Relaxed structures from a DFT study of an O vacancy holding one H in amorphous In-Ga-Zn oxide (In:Ga:Zn = 3:1:1)

They can include metastable forms and reference structures, such as a clean host or a free molecule. Learned potentials proposed many of the starting structures, and made any amorphous part.

A periodic cell (Ga14HIn42O97Zn14, charge -1), relaxed in HSE06:
168
Lattice="12.9138 0 0 0 12.9138 0 0 0 12.9138" pbc="T T T"
In 10.28 11.003 0.044
O 3.757 12.497 0.198
O 11.324 1.81 0.438
Ga 5.254 0.661 0.476
O 4.133 2.392 0.469
O 8.68 9.704 0.465
Ga 9.418 1.446 0.551
O 1.19 5.999 0.623
In 2.065 2.386 0.711
O 11.732 8.396 0.7
Zn 2.396 9.027 0.938
O 6.355 11.661 0.902
O 11.342 4.936 1.02
O 8.575 6.074 1.099
In 0.025 12.765 1.071
O 6.048 5.071 1.193
O 1.11 10.851 1.219
Ga 2.893 5.827 1.261
O 6.295 8.288 1.432
O 3.655 7.416 1.623
O 6.266 1.477 1.742
Ga 11.875 3.142 1.653
O 11.383 11.286 1.724
In 12.512 6.684 1.77
Ga 12.598 9.715 1.768
O 3.845 10.118 1.858
O 1.776 0.652 2.017
O 0.738 3.299 1.975
In 5.216 3.397 2.09
In 7.401 10.094 2.103
O 3.242 4.355 2.245
O 1.075 8.359 2.184
O 9.079 1.225 2.328
In 2.881 11.853 2.348
In 7.071 6.551 2.571
Ga 7.436 0.371 2.679
In 9.766 5.041 2.681
O 12.126 0.742 2.914
O 8.429 11.694 2.894
In 4.688 8.609 3.082
O 10.88 3.373 3.161
In 10.35 12.541 3.252
O 8.316 8.47 3.364
O 11.032 6.554 3.51
O 11.999 9.248 3.48
O 8.004 5.07 3.684
O 0.815 6.118 3.661
O 4.238 12.724 3.662
In 1.871 4.152 3.804
O 5.573 6.897 3.864
Ga 1.453 7.885 3.926
O 6.099 10.015 3.895
In 0.954 0.722 4.027
O 5.394 3.222 4.07
In 10.228 8.486 4.12
O 1.192 11.51 4.147
O 6.839 0.495 4.438
O 3.183 8.028 4.445
Zn 4.405 1.598 4.548
O 2.392 2.187 4.454
O 10.833 11.044 4.757
Ga 12.646 10.447 4.863
Zn 6.826 4.217 4.976
O 10.075 0.818 5.054
In 11.308 2.511 5.075
O 0.202 3.77 5.114
In 5.555 11.774 5.079
In 12.156 5.646 5.167
Zn 8.276 1.347 5.333
In 7.455 9.096 5.343
O 0.678 8.773 5.356
In 4.339 6.561 5.481
O 2.927 4.845 5.618
H 2.868 0.17 5.663
O 10.532 4.424 5.702
O 12.896 1.22 5.966
O 9.325 8.275 5.967
Zn 1.391 2.57 6.178
O 8.028 3.123 6.185
In 2.093 11.623 6.227
O 5.71 5.205 6.337
O 7.954 10.946 6.288
O 5.927 8.064 6.409
In 9.897 11.81 6.414
O 4.901 1.855 6.499
O 0.049 11.165 6.612
O 0.289 6.471 6.755
Ga 1.641 8.357 6.905
O 2.784 9.854 6.865
In 4.28 3.845 7.092
Ga 9.459 4.268 7.189
Zn 1.823 5.349 7.241
O 3.071 7.15 7.189
O 8.296 0.544 7.322
In 4.721 9.554 7.329
Zn 6.789 6.592 7.499
In 6.808 2.084 7.56
O 2.547 2.567 7.64
O 10.8 0.067 7.888
Zn 9.515 8.718 7.901
In 12.882 0.241 7.982
O 10.42 2.808 7.98
O 8.197 5.325 7.976
O 10.424 10.384 7.953
In 3.746 0.818 8.068
Zn 12.367 10.02 8.144
In 7.164 11.812 8.139
O 2.012 12.663 8.092
O 0.7 8.585 8.475
O 3.215 4.899 8.646
O 10.816 5.246 8.563
O 6.201 10.123 8.557
O 5.737 0.427 8.671
Ga 9.554 1.289 8.665
O 5.635 3.347 8.71
O 0.495 4.555 8.85
In 12.501 6.627 8.776
O 8.036 7.919 8.913
Ga 3.749 6.724 8.972
Ga 11.757 3.647 9.088
O 5.602 6.495 9.18
O 10.906 7.894 9.211
O 4.138 8.676 9.264
O 0.05 1.968 9.391
O 8.019 2.15 9.471
O 12.534 11.553 9.466
In 1.973 3.112 9.569
In 9.3 6.371 9.594
Zn 6.524 4.822 9.69
In 10.39 11.616 9.742
O 8.314 11.783 9.874
In 6.3 8.587 9.972
O 3.525 1.554 10.151
O 2.334 7.035 10.154
O 10.341 0.833 10.349
In 5.818 1.896 10.31
In 2.424 9.146 10.403
O 8.251 4.897 10.739
Zn 9.15 3.059 10.786
O 11.146 3.534 10.893
O 2.232 11.292 10.892
O 12.527 6.323 11.007
Ga 0.404 11.145 11.099
O 10.511 10.078 11.175
In 12.069 1.456 11.311
In 11.592 8.283 11.345
O 0.51 9.314 11.328
Zn 2.735 0.187 11.373
O 5.891 3.733 11.39
O 6.177 10.153 11.447
In 1.561 5.769 11.512
O 2.131 3.749 11.572
O 9.961 6.9 11.64
O 6.719 7.283 11.706
O 6.111 0.538 11.769
In 7.417 11.811 11.768
Zn 4.109 3.914 11.971
Zn 11.127 5.224 11.972
O 12.151 12.191 12.11
O 1.094 1.133 12.265
O 3.583 8.941 12.25
O 3.701 5.756 12.458
O 8.691 2.925 12.703
In 7.448 4.613 12.655
O 9.076 12.678 12.748
In 8.462 7.789 12.767
In 4.733 10.635 12.84
In 5.004 7.373 12.858

A periodic cell (Ga14HIn42O97Zn14, charge +1), relaxed in r2SCAN:
168
Lattice="12.9138 0 0 0 12.9138 0 0 0 12.9138" pbc="T T T"
In 5.066 7.408 0.02
In 4.876 10.727 0.106
O 3.843 12.56 0.171
O 11.303 1.82 0.378
O 4.104 2.513 0.425
Ga 5.195 0.877 0.452
Ga 9.425 1.462 0.455
O 8.809 9.698 0.498
O 1.18 5.999 0.552
O 11.772 8.396 0.674
In 2.055 2.462 0.788
Zn 2.44 9.122 0.909
O 11.379 4.84 1.036
In 0.136 12.722 1.012
O 8.631 6.043 1.142
O 6.01 5.21 1.22
O 6.504 11.833 1.153
Ga 2.853 5.897 1.276
O 1.183 10.837 1.271
O 6.276 8.395 1.523
Ga 11.855 3.006 1.747
In 12.517 6.646 1.749
O 3.717 7.43 1.675
O 11.438 11.238 1.708
O 6.143 1.583 1.824
Ga 12.655 9.681 1.778
O 1.89 0.645 2.048
O 3.884 10.2 1.951
O 0.719 3.234 2.136
In 7.528 10.098 2.129
O 8.995 1.158 2.194
In 5.207 3.51 2.156
O 3.196 4.385 2.236
O 1.158 8.345 2.165
Ga 7.356 0.255 2.501
In 7.122 6.606 2.594
In 2.864 11.828 2.623
O 12.13 0.77 2.743
In 9.797 4.999 2.757
In 4.721 8.654 3.124
O 8.455 11.673 3.079
In 10.351 12.588 3.175
O 10.896 3.32 3.276
O 8.399 8.449 3.289
O 11.04 6.604 3.463
O 7.952 5.009 3.642
O 12.161 9.188 3.562
O 0.836 6.13 3.655
In 1.897 4.15 3.891
Ga 1.488 7.902 3.945
In 0.891 0.845 3.963
O 6.119 10.055 3.952
In 10.27 8.583 4.133
O 5.317 3.35 4.169
O 5.924 7.207 4.162
O 1.204 11.61 4.19
O 4.087 12.629 4.17
O 6.801 0.591 4.314
O 3.255 7.87 4.39
O 2.441 2.161 4.529
Zn 4.497 1.613 4.585
O 10.779 10.976 4.698
Ga 12.627 10.505 4.851
O 10.038 0.825 4.99
Zn 6.849 4.267 5.032
In 12.174 5.684 5.11
In 5.851 11.801 5.051
Zn 8.248 1.442 5.203
In 7.354 8.849 5.25
In 11.252 2.578 5.32
O 0.267 3.817 5.313
O 1.006 8.943 5.429
In 4.4 6.574 5.533
H 3.634 10.231 5.472
O 10.47 4.611 5.647
O 2.984 4.88 5.652
O 12.858 1.209 5.883
O 9.266 8.239 5.936
In 2.197 11.123 6.136
O 8.082 3.167 6.172
O 7.704 10.903 6.218
Zn 1.438 2.413 6.258
In 9.723 11.811 6.292
O 5.748 5.248 6.421
O 5.059 1.802 6.521
O 5.917 8.203 6.65
O 0.043 11.105 6.592
O 0.398 6.503 6.691
In 4.321 3.791 7.06
Zn 1.687 5.093 7.15
Ga 1.551 8.237 7.114
O 5.129 11.55 7.087
O 8.283 0.491 7.237
Ga 9.469 4.345 7.184
O 3.276 7.362 7.263
O 2.128 12.794 7.334
In 4.473 9.492 7.402
In 6.924 2.154 7.646
O 2.674 2.502 7.648
O 10.651 2.739 7.6
Zn 6.765 6.678 7.617
O 10.824 12.902 7.728
In 0.022 0.09 7.798
Zn 9.454 8.668 7.849
O 10.312 10.358 7.824
O 2.458 9.81 7.867
In 3.916 0.637 7.975
O 8.196 5.426 7.975
Zn 12.25 9.943 8.048
In 7.015 11.85 8.075
Ga 9.712 1.299 8.467
O 0.345 8.399 8.487
O 3.153 4.873 8.587
O 10.737 5.088 8.589
O 0.482 4.458 8.677
In 12.356 6.499 8.678
O 5.652 3.404 8.752
O 5.864 0.562 8.867
Ga 3.779 6.562 8.928
O 7.94 8.028 8.949
Ga 11.807 3.504 8.965
O 10.746 7.798 9.147
O 8.373 2.392 9.19
O 0.095 1.837 9.304
O 5.574 6.557 9.313
O 12.535 11.493 9.334
O 4.682 9.333 9.446
In 1.975 3.032 9.549
In 9.254 6.381 9.64
In 10.341 11.567 9.607
Zn 6.506 4.857 9.744
O 8.184 11.537 9.738
O 3.463 1.455 10.113
O 2.589 7.284 10.109
O 10.354 0.737 10.201
In 6.426 8.591 10.236
In 2.688 9.4 10.292
In 5.55 1.995 10.388
Zn 9.193 3.144 10.737
O 2.212 11.439 10.749
O 11.222 3.451 10.802
O 8.216 4.938 10.757
O 12.614 6.28 10.887
Ga 0.406 11.107 10.966
O 10.588 10.041 11.072
In 12.064 1.392 11.257
In 11.726 8.258 11.26
O 0.656 9.307 11.277
O 5.856 3.818 11.437
In 1.686 5.949 11.42
Zn 2.721 0.214 11.485
O 2.154 3.863 11.467
O 6.336 10.259 11.621
O 10.121 6.823 11.655
In 7.475 11.974 11.687
O 6.22 0.719 11.84
O 6.868 7.283 11.866
Zn 4.066 4.042 11.98
Zn 11.285 5.125 11.968
O 12.215 12.169 12.044
O 1.103 1.189 12.321
O 3.706 9.07 12.292
O 3.686 5.871 12.454
O 8.669 2.933 12.613
O 9.177 12.67 12.626
In 7.459 4.663 12.702
In 8.728 7.762 12.85
In 10.393 10.976 12.877

A periodic cell (Ga14HIn42O97Zn14, charge +1), relaxed in HSE06:
168
Lattice="12.9138 0 0 0 12.9138 0 0 0 12.9138" pbc="T T T"
In 5.044 7.453 0.019
In 4.887 10.756 0.127
O 3.876 12.582 0.103
Ga 5.204 0.894 0.436
Ga 9.428 1.447 0.447
O 11.296 1.837 0.365
O 4.083 2.518 0.454
O 8.822 9.645 0.509
O 1.205 6.009 0.555
O 11.79 8.364 0.674
In 2.061 2.363 0.826
O 11.401 4.86 1.022
Zn 2.438 9.139 0.955
In 0.137 12.67 1.015
O 8.62 6.025 1.139
O 6.039 5.156 1.246
O 6.499 11.814 1.184
Ga 2.872 5.901 1.286
O 1.166 10.804 1.31
O 6.275 8.381 1.536
Ga 11.866 3.044 1.704
In 12.54 6.641 1.746
O 3.703 7.458 1.673
O 11.418 11.215 1.679
O 6.138 1.574 1.82
Ga 12.622 9.66 1.79
O 3.891 10.221 1.973
O 1.892 0.579 2.059
O 0.733 3.209 2.112
In 7.544 10.077 2.124
O 8.991 1.125 2.172
In 5.2 3.494 2.173
O 1.132 8.335 2.199
O 3.222 4.422 2.281
Ga 7.355 0.227 2.492
In 7.115 6.591 2.596
O 12.138 0.716 2.726
In 2.847 11.789 2.716
In 9.802 4.999 2.751
In 4.73 8.651 3.128
O 8.473 11.649 3.054
O 10.905 3.325 3.239
In 10.348 12.583 3.179
O 8.391 8.434 3.303
O 11.055 6.577 3.466
O 12.104 9.207 3.573
O 7.983 5.041 3.663
O 0.842 6.113 3.658
In 1.905 4.143 3.889
In 0.867 0.836 3.959
Ga 1.497 7.88 3.957
O 6.126 10.043 3.962
O 5.905 7.189 4.149
In 10.26 8.513 4.128
O 5.341 3.326 4.168
O 1.206 11.614 4.219
O 4.096 12.627 4.194
O 6.816 0.554 4.307
O 3.262 7.878 4.393
O 2.423 2.145 4.501
Zn 4.492 1.612 4.607
O 10.817 11.054 4.714
Ga 12.625 10.504 4.863
O 10.035 0.858 4.972
Zn 6.856 4.274 5.031
In 5.852 11.786 5.043
In 12.19 5.657 5.106
Zn 8.238 1.437 5.213
In 11.251 2.576 5.298
O 0.265 3.796 5.271
In 7.363 8.866 5.257
O 0.981 8.919 5.42
H 3.602 10.267 5.448
In 4.394 6.572 5.525
O 2.988 4.874 5.646
O 10.494 4.587 5.651
O 12.854 1.208 5.879
O 9.267 8.261 5.932
Zn 1.44 2.409 6.235
O 8.074 3.172 6.185
O 7.732 10.918 6.216
In 2.2 11.142 6.17
In 9.734 11.813 6.295
O 5.736 5.256 6.416
O 5.051 1.828 6.541
O 5.924 8.217 6.643
O 0.066 11.1 6.602
O 0.377 6.483 6.686
In 4.322 3.812 7.074
Ga 1.556 8.248 7.101
O 5.157 11.517 7.072
O 8.277 0.513 7.231
Ga 9.481 4.347 7.182
Zn 1.701 5.119 7.153
O 3.269 7.358 7.257
In 4.484 9.488 7.413
O 2.13 12.811 7.356
O 2.663 2.532 7.639
O 10.647 2.745 7.617
Zn 6.755 6.674 7.622
In 6.927 2.173 7.658
O 10.819 12.91 7.718
In 0.011 0.094 7.794
O 2.476 9.802 7.849
O 10.321 10.365 7.831
Zn 9.457 8.676 7.859
In 3.902 0.683 7.981
O 8.224 5.452 7.956
In 7.02 11.877 8.044
Zn 12.261 9.947 8.058
Ga 9.714 1.304 8.469
O 0.344 8.383 8.459
O 3.157 4.894 8.575
O 10.738 5.092 8.598
O 0.474 4.459 8.669
In 12.35 6.499 8.673
O 5.656 3.411 8.759
O 5.849 0.566 8.853
Ga 3.776 6.58 8.929
Ga 11.805 3.507 8.971
O 7.942 8.041 8.974
O 10.745 7.788 9.149
O 8.368 2.377 9.203
O 0.096 1.84 9.314
O 5.569 6.561 9.303
O 12.528 11.509 9.329
In 1.96 3.05 9.533
O 4.674 9.312 9.453
In 9.246 6.381 9.633
In 10.343 11.569 9.601
O 8.182 11.557 9.702
Zn 6.468 4.872 9.79
O 3.462 1.471 10.092
O 2.613 7.293 10.14
O 10.371 0.725 10.19
In 6.431 8.624 10.24
In 2.698 9.401 10.326
In 5.538 1.998 10.374
Zn 9.187 3.164 10.732
O 2.196 11.424 10.739
O 11.218 3.451 10.799
O 8.194 4.959 10.777
O 12.626 6.297 10.883
Ga 0.389 11.103 10.955
O 10.604 10.06 11.072
O 0.638 9.307 11.25
In 12.065 1.386 11.26
In 11.717 8.258 11.261
Zn 2.72 0.204 11.45
O 5.837 3.799 11.449
O 2.167 3.902 11.411
In 1.691 5.961 11.429
O 10.113 6.832 11.642
O 6.328 10.308 11.609
In 7.465 12.011 11.623
O 6.241 0.755 11.831
Zn 11.297 5.14 11.948
O 6.832 7.336 11.868
Zn 4.047 4.044 12.004
O 12.223 12.172 12.047
O 1.107 1.176 12.322
O 3.713 9.108 12.317
O 3.708 5.883 12.478
O 8.667 2.917 12.607
O 9.157 12.658 12.6
In 7.45 4.612 12.719
In 8.704 7.726 12.838
In 10.355 10.968 12.873

A periodic cell (Ga14HIn42O97Zn14, charge +1), relaxed in r2SCAN:
168
Lattice="12.9138 0 0 0 12.9138 0 0 0 12.9138" pbc="T T T"
In 4.768 10.675 0.044
O 3.744 12.508 0.195
Ga 5.081 0.87 0.333
O 11.236 1.836 0.384
O 4.066 2.493 0.374
O 8.7 9.725 0.419
Ga 9.361 1.464 0.537
In 2 2.521 0.724
O 1.175 5.914 0.656
O 11.706 8.379 0.71
Zn 2.389 9.034 0.937
In 0.067 12.755 0.992
O 11.331 4.842 1.077
O 8.576 6.053 1.083
O 6.471 11.676 1.103
O 5.98 5.105 1.151
O 1.126 10.839 1.217
Ga 2.897 5.817 1.27
O 6.285 8.299 1.445
O 3.649 7.41 1.635
O 6.066 1.457 1.733
O 11.417 11.3 1.698
Ga 11.815 2.917 1.818
In 12.493 6.632 1.778
Ga 12.587 9.701 1.762
O 3.848 10.157 1.928
O 1.831 0.677 2.016
In 5.2 3.42 2.102
In 7.496 9.99 2.146
O 0.681 3.21 2.158
O 3.187 4.305 2.233
O 1.069 8.35 2.168
O 8.875 1.167 2.286
Ga 7.268 0.106 2.396
In 7.065 6.515 2.544
In 2.744 11.792 2.47
O 12.042 0.855 2.713
In 9.779 5.001 2.7
O 8.457 11.601 2.989
In 4.697 8.59 3.089
In 10.314 12.561 3.199
O 10.804 3.297 3.287
O 8.336 8.358 3.364
O 11.055 6.547 3.499
O 12.001 9.281 3.487
O 7.942 4.95 3.59
O 0.851 6.119 3.688
In 0.818 0.915 3.905
In 1.876 4.156 3.887
O 5.605 6.88 3.889
Ga 1.466 7.899 3.915
O 6.121 9.95 3.944
O 5.286 3.182 4.108
In 10.257 8.463 4.13
O 1.082 11.634 4.074
O 6.649 0.434 4.191
O 3.753 12.427 4.33
Zn 4.329 1.524 4.471
O 2.399 2.151 4.532
O 3.193 8.045 4.465
Zn 8.152 1.493 4.757
O 10.816 11.109 4.755
Zn 6.779 4.218 4.939
Ga 12.601 10.496 4.872
O 9.951 0.861 4.989
In 12.21 5.709 5.194
In 5.822 11.656 5.155
In 11.19 2.576 5.3
O 0.226 3.809 5.276
O 0.714 8.834 5.329
In 7.476 8.96 5.352
In 4.354 6.573 5.502
O 10.494 4.599 5.67
O 2.95 4.873 5.676
In 2.317 11.588 5.834
O 12.848 1.248 5.881
O 8.011 3.032 5.945
O 9.356 8.224 5.991
O 7.805 10.937 6.209
H 5.386 0.653 6.348
Zn 1.408 2.508 6.27
O 5.745 5.184 6.336
In 9.769 11.92 6.34
O 4.99 1.546 6.43
O 5.937 8.005 6.442
O 0.163 11.171 6.568
O 0.374 6.571 6.782
O 2.837 9.902 6.828
Ga 1.651 8.395 6.894
In 4.308 3.928 7.167
O 3.16 7.243 7.241
Ga 9.617 4.458 7.251
Zn 1.808 5.328 7.267
O 8.344 0.457 7.386
In 7.023 2.131 7.502
Zn 6.826 6.587 7.527
In 4.663 9.362 7.452
O 2.136 12.842 7.459
O 2.718 2.578 7.631
In 0.029 0.128 7.806
O 10.862 0.082 7.797
O 10.52 2.821 7.791
Zn 9.549 8.721 7.913
O 10.387 10.42 7.863
O 8.186 5.272 7.992
Zn 12.346 10.03 8.043
In 7.173 11.777 8.216
In 3.789 0.773 8.254
O 0.733 8.675 8.481
Ga 9.662 1.305 8.589
O 5.702 3.284 8.62
O 10.856 5.251 8.562
O 6.173 10.088 8.575
O 5.805 0.451 8.711
O 3.222 4.912 8.717
O 0.539 4.554 8.789
In 12.593 6.685 8.821
O 8.055 7.908 8.903
Ga 11.832 3.621 9.031
Ga 3.748 6.718 9.04
O 5.617 6.467 9.179
O 10.935 7.903 9.207
O 0.101 1.932 9.308
O 8.127 2.222 9.405
O 4.175 8.63 9.415
O 12.561 11.554 9.371
In 1.987 3.095 9.576
Zn 6.568 4.814 9.644
In 9.339 6.392 9.639
In 10.401 11.616 9.68
O 8.322 11.689 9.937
In 6.352 8.586 10.036
O 2.223 7.047 10.096
O 3.461 1.523 10.208
O 10.346 0.837 10.288
In 6.042 1.901 10.299
In 2.413 9.164 10.436
O 8.276 4.894 10.718
Zn 9.219 3.09 10.783
O 11.196 3.523 10.835
O 2.207 11.352 10.756
O 12.517 6.292 11.023
Ga 0.384 11.142 11.016
O 10.558 10.071 11.121
In 12.071 1.461 11.273
O 5.891 3.749 11.319
In 11.615 8.271 11.375
O 0.525 9.334 11.389
Zn 2.677 0.183 11.455
In 1.56 5.782 11.531
O 2.098 3.749 11.588
O 6.182 10.151 11.555
O 10.001 6.863 11.663
O 6.752 7.25 11.722
O 6.127 0.521 11.781
In 7.452 11.776 11.84
Zn 4.101 3.955 11.877
Zn 11.165 5.165 12.04
O 12.151 12.2 12.035
O 1.059 1.165 12.312
O 3.58 8.988 12.29
O 3.673 5.783 12.427
O 8.59 2.891 12.633
In 7.434 4.653 12.63
In 8.515 7.781 12.779
O 9.098 12.674 12.756
In 5.005 7.386 12.856
In 10.334 11.006 12.907

A periodic cell (Ga14HIn42O97Zn14, charge +1), relaxed in HSE06:
168
Lattice="12.9138 0 0 0 12.9138 0 0 0 12.9138" pbc="T T T"
In 4.858 10.703 0.09
O 3.813 12.515 0.112
Ga 5.126 0.874 0.346
O 11.283 1.781 0.386
O 4.042 2.462 0.417
Ga 9.398 1.387 0.526
O 8.772 9.612 0.541
O 1.2 5.963 0.616
In 1.988 2.432 0.694
O 11.77 8.365 0.671
Zn 2.417 9.066 0.943
O 11.369 4.874 1.044
In 0.018 12.729 1.006
O 8.557 6.02 1.071
O 6.495 11.684 1.141
O 6.022 5.025 1.196
O 1.111 10.826 1.225
Ga 2.903 5.838 1.264
O 6.286 8.284 1.448
O 3.643 7.444 1.607
Ga 11.83 3.035 1.686
O 11.386 11.251 1.681
O 6.036 1.436 1.802
In 12.538 6.656 1.764
Ga 12.582 9.684 1.765
O 3.866 10.176 1.94
O 1.805 0.61 2.002
O 0.691 3.18 2.076
In 5.154 3.394 2.122
O 8.886 1.049 2.228
O 3.192 4.337 2.226
O 1.093 8.364 2.181
In 7.496 9.992 2.17
Ga 7.247 0.108 2.504
In 2.69 11.737 2.512
In 7.058 6.526 2.555
In 9.772 5.015 2.672
O 12.025 0.746 2.773
In 4.698 8.569 3.097
O 8.404 11.577 3.093
O 10.773 3.277 3.153
In 10.27 12.514 3.213
O 8.313 8.356 3.398
O 11.078 6.519 3.469
O 11.99 9.212 3.479
O 7.993 5.056 3.634
O 0.902 6.109 3.636
O 5.52 6.788 3.829
In 0.806 0.877 3.9
In 1.946 4.108 3.869
Ga 1.501 7.883 3.912
O 6.104 9.922 3.954
O 5.213 3.169 4.111
In 10.238 8.416 4.117
O 1.062 11.589 4.087
O 6.524 0.362 4.297
O 3.684 12.357 4.361
Zn 4.358 1.447 4.51
O 2.392 2.084 4.51
O 3.214 8.048 4.484
O 10.809 11.027 4.733
Zn 6.746 4.186 4.83
Ga 12.588 10.437 4.856
O 9.905 0.772 5.004
In 11.132 2.49 5.095
O 0.238 3.734 5.095
In 12.288 5.641 5.095
In 5.649 11.596 5.205
Zn 8.009 1.159 5.288
O 0.742 8.811 5.327
In 7.48 9.031 5.384
In 4.385 6.561 5.525
O 10.601 4.515 5.62
O 2.978 4.848 5.649
O 7.961 3.014 5.782
O 12.768 1.243 5.858
In 2.251 11.539 5.862
O 9.347 8.252 5.982
Zn 1.349 2.491 6.225
O 7.848 11.02 6.22
In 9.815 11.803 6.341
O 5.765 5.141 6.367
O 5.942 8.005 6.433
O 4.772 1.672 6.494
H 5.676 1.365 6.613
O 0.107 11.146 6.555
O 0.311 6.457 6.747
Ga 1.697 8.419 6.888
O 2.846 9.911 6.894
In 4.292 3.831 7.112
Zn 1.851 5.356 7.246
O 3.097 7.18 7.209
O 8.164 0.72 7.346
Ga 9.89 4.555 7.251
In 4.79 9.555 7.382
O 2.031 12.868 7.403
Zn 6.831 6.541 7.55
O 2.598 2.602 7.632
In 7.469 3.065 7.706
O 10.758 0.057 7.781
In 12.854 0.135 7.769
O 10.476 2.847 7.918
O 8.257 5.082 7.866
Zn 9.549 8.674 7.92
O 10.395 10.373 7.897
Zn 12.351 10.008 8.05
In 7.11 11.933 8.132
In 3.68 0.76 8.214
O 0.69 8.597 8.421
O 6.4 10.067 8.512
Ga 9.577 1.272 8.6
O 10.882 5.282 8.643
O 5.696 3.352 8.672
O 3.248 4.922 8.681
O 5.569 0.265 8.823
O 0.521 4.561 8.839
In 12.579 6.68 8.781
O 8.047 7.759 8.844
Ga 3.752 6.763 8.979
Ga 11.856 3.571 9.101
O 5.6 6.51 9.189
O 10.914 7.875 9.227
O 0.082 1.923 9.323
O 4.216 8.726 9.303
O 12.536 11.573 9.346
O 8.119 2.235 9.52
In 1.982 3.13 9.569
In 9.333 6.368 9.711
In 10.388 11.605 9.68
O 8.325 11.877 9.813
Zn 6.318 4.918 9.936
In 6.361 8.641 9.997
O 3.432 1.562 10.17
In 5.948 1.848 10.178
O 2.361 7.114 10.165
O 10.373 0.826 10.263
In 2.51 9.222 10.448
O 8.19 4.915 10.75
O 2.209 11.367 10.688
Zn 9.241 3.113 10.833
O 11.204 3.53 10.881
O 12.567 6.335 10.994
Ga 0.397 11.153 10.975
O 10.502 10.052 11.108
In 12.079 1.406 11.267
In 11.639 8.287 11.347
O 0.549 9.347 11.294
Zn 2.719 0.176 11.421
O 5.864 3.666 11.388
In 1.602 5.812 11.504
O 6.237 10.241 11.529
O 2.096 3.775 11.578
O 10.021 6.867 11.678
O 6.729 7.358 11.687
In 7.449 11.898 11.701
O 6.211 0.655 11.804
Zn 4.076 3.926 11.941
Zn 11.235 5.203 12.012
O 12.161 12.161 12.031
O 1.065 1.12 12.28
O 3.647 9.053 12.292
O 3.723 5.785 12.447
O 8.699 2.891 12.697
In 7.448 4.534 12.707
O 9.126 12.628 12.666
In 5.001 7.424 12.844
In 8.499 7.739 12.78
In 10.298 10.942 12.91
